Relaxed crystal structures

SrPt(BO3)2 (R-3), relaxed in r2SCAN:
{"group": "R-3", "cell": {"a": 4.86, "c": 16.907}, "sites": [["Sr", "3a", 0, 0, 0], ["Pt", "3b", 0, 0, 0.5], ["B", "6c", 0, 0, 0.23], ["O", "18f", 0.0338, 0.405, 0.9023]]}

BaSrCe2O6 (Pmc21), relaxed in r2SCAN:
{"group": "Pmc2_1", "cell": {"a": 8.72, "b": 6.117, "c": 6.207}, "sites": [["Ba", "2a", 0, 0.7407, 0.028], ["Sr", "2b", 0.5, 0.76, 0.9512], ["Ce", "4c", 0.2562, 0.2511, -0.0053], ["O", "2a", 0, 0.8272, 0.4761], ["O", "2b", 0.5, 0.644, 0.5388], ["O", "4c", 0.211, 0.4553, 0.2908], ["O", "4c", 0.3095, 0.0412, 0.7033]]}

Ba2SrUO6 (P21/c), relaxed in r2SCANh:
{"group": "P2_1/c", "cell": {"a": 6.24, "b": 6.287, "c": 10.79, "beta": 125.1}, "sites": [["Ba", "4e", 0.2577, 0.0334, 0.7491], ["Sr", "2a", 0, 0, 0], ["U", "2d", 0.5, 0, 0.5], ["O", "4e", 0.1857, 0.0299, 0.2735], ["O", "4e", 0.2784, 0.6913, 0.0425], ["O", "4e", 0.3631, 0.2349, 0.0519]]}

SrCaPb2O6 (Pmc21), relaxed in r2SCAN:
{"group": "Pmc2_1", "cell": {"a": 8.271, "b": 5.763, "c": 5.969}, "sites": [["Sr", "2a", 0, 0.7339, 0.04], ["Ca", "2b", 0.5, 0.7637, 0.9274], ["Pb", "4c", 0.2555, 0.2512, -0.0155], ["O", "2a", 0, 0.848, 0.4517], ["O", "2b", 0.5, 0.6257, 0.5452], ["O", "4c", 0.1995, 0.4445, 0.2866], ["O", "4c", 0.3162, 0.0555, 0.6829]]}
